Relaxed surfaces of Ti3Si (Pm-3m)

Miller indices refer to the conventional cell with roughly a = 3.9 Å. A slab's termination, or an adsorbate's site, needn't be the most stable one. Unless it was free, the lattice is the bulk crystal's, which may come from another functional.

A (100) slab (4 Si and 12 Ti atoms), relaxed in r2SCAN with the first 8 atoms held:
16
Lattice="3.9599 0 0 0 3.9599 0 0 0 28.5595" pbc="T T F"
Si 0 0 11.31
Ti 1.98 1.98 11.31
Ti 1.98 0 13.29
Ti 0 1.98 13.29
Si 0 0 15.27
Ti 1.98 1.98 15.27
Ti 1.98 0 17.25
Ti 0 1.98 17.25
Ti 1.98 1.98 7.257
Si 0 0 7.444
Ti 1.98 0 9.285
Ti 0 1.98 9.285
Si 0 0 19.24
Ti 1.98 1.98 19.211
Ti 1.98 0 21.071
Ti 0 1.98 21.071

A (111) slab (7 Si and 21 Ti atoms), relaxed in r2SCAN:
28
Lattice="5.6001 0 0 2.8 4.8498 0 0 0 28.4174" pbc="T T F"
Si 5.6 3.233 7.294
Ti 1.444 0.834 7.442
Ti 4.156 0.834 7.442
Ti 2.8 3.182 7.442
Si 2.8 1.617 9.634
Ti 5.6 1.601 9.629
Ti 4.187 4.049 9.629
Ti 7.014 4.049 9.629
Si 0 0 11.927
Ti 4.204 2.427 11.919
Ti 6.996 2.427 11.919
Ti 5.6 4.845 11.919
Ti 1.4 0.808 14.209
Ti 4.2 0.808 14.209
Ti 2.8 3.233 14.209
Si 5.6 3.233 14.209
Si 2.8 1.617 16.49
Ti 5.6 1.622 16.499
Ti 4.204 4.039 16.499
Ti 6.996 4.039 16.499
Si 0 0 18.783
Ti 2.8 0.016 18.788
Ti 1.414 2.417 18.788
Ti 4.187 2.417 18.788
Ti 1.356 0.783 20.976
Ti 4.244 0.783 20.976
Ti 2.8 3.284 20.976
Si 5.6 3.233 21.124

A (211) slab (14 Si and 42 Ti atoms), relaxed in r2SCAN:
56
Lattice="5.6001 0 0 0 13.7174 0 0 0 26.0163" pbc="T T F"
Ti 1.416 0.116 7.621
Ti 4.184 0.116 7.621
Si 0 2.312 8.156
Ti 2.8 8.906 8.218
Ti 2.8 2.2 8.253
Si 0 9.304 8.27
Ti 1.332 4.577 8.988
Ti 4.268 4.577 8.988
Ti 1.404 11.481 9.073
Ti 4.196 11.481 9.073
Ti 0 6.944 9.58
Si 2.8 6.838 9.739
Ti 0 0.005 9.899
Si 2.8 0.006 9.856
Ti 1.408 2.324 10.592
Ti 4.192 2.324 10.592
Ti 1.428 9.152 10.573
Ti 4.172 9.152 10.573
Si 0 4.604 11.316
Ti 2.8 4.601 11.303
Si 0 11.424 11.443
Ti 2.8 11.441 11.473
Ti 1.38 6.864 12.103
Ti 4.221 6.864 12.103
Ti 1.398 0.004 12.299
Ti 4.202 0.004 12.299
Ti 0 2.286 13.008
Si 2.8 2.286 13.008
Ti 0 9.145 13.008
Si 2.8 9.145 13.008
Ti 1.398 4.569 13.717
Ti 4.202 4.569 13.717
Ti 1.38 11.426 13.913
Ti 4.221 11.426 13.913
Ti 2.8 6.849 14.543
Si 0 6.866 14.574
Si 0 13.685 14.7
Ti 2.8 13.689 14.713
Ti 1.408 2.249 15.425
Ti 4.192 2.249 15.425
Ti 1.428 9.138 15.444
Ti 4.172 9.138 15.444
Ti 0 4.568 16.117
Si 2.8 4.567 16.16
Si 2.8 11.452 16.277
Ti 0 11.346 16.436
Ti 1.404 6.809 16.943
Ti 4.196 6.809 16.943
Ti 1.332 13.713 17.028
Ti 4.268 13.713 17.028
Si 0 8.985 17.746
Ti 2.8 2.372 17.763
Ti 2.8 9.383 17.799
Si 0 2.26 17.86
Ti 1.416 4.456 18.395
Ti 4.184 4.456 18.395

A (311) slab (9 Si and 27 Ti atoms), relaxed in r2SCAN with the first 16 atoms held:
36
Lattice="5.6001 0 0 2.8 9.2867 0 0 0 25.4455" pbc="T T F"
Ti 1.4 3.799 10.932
Ti 4.2 3.799 10.932
Ti 2.8 8.442 10.932
Si 5.6 8.442 10.932
Ti 1.4 1.266 12.126
Ti 4.2 1.266 12.126
Si 2.8 5.91 12.126
Ti 5.6 5.91 12.126
Ti 2.8 3.377 13.32
Si 5.6 3.377 13.32
Ti 4.2 8.02 13.32
Ti 7 8.02 13.32
Si 2.8 0.844 14.514
Ti 5.6 0.844 14.514
Ti 4.2 5.488 14.514
Ti 7 5.488 14.514
Ti 2.8 6.47 7.459
Si 5.6 6.768 7.51
Ti 5.6 4.209 8.48
Ti 4.223 8.842 8.607
Ti 6.977 8.842 8.607
Si 2.8 4.261 8.659
Ti 2.8 1.747 9.649
Si 5.6 1.694 9.71
Ti 4.199 6.34 9.788
Ti 7.002 6.34 9.788
Ti 1.36 2.949 15.626
Ti 4.24 2.949 15.626
Ti 5.6 7.615 15.633
Si 2.8 7.584 15.673
Ti 1.4 0.341 16.762
Ti 4.2 0.341 16.762
Si 5.6 5.041 16.895
Ti 2.8 5.121 16.891
Ti 4.18 7.08 17.849
Ti 7.02 7.08 17.849
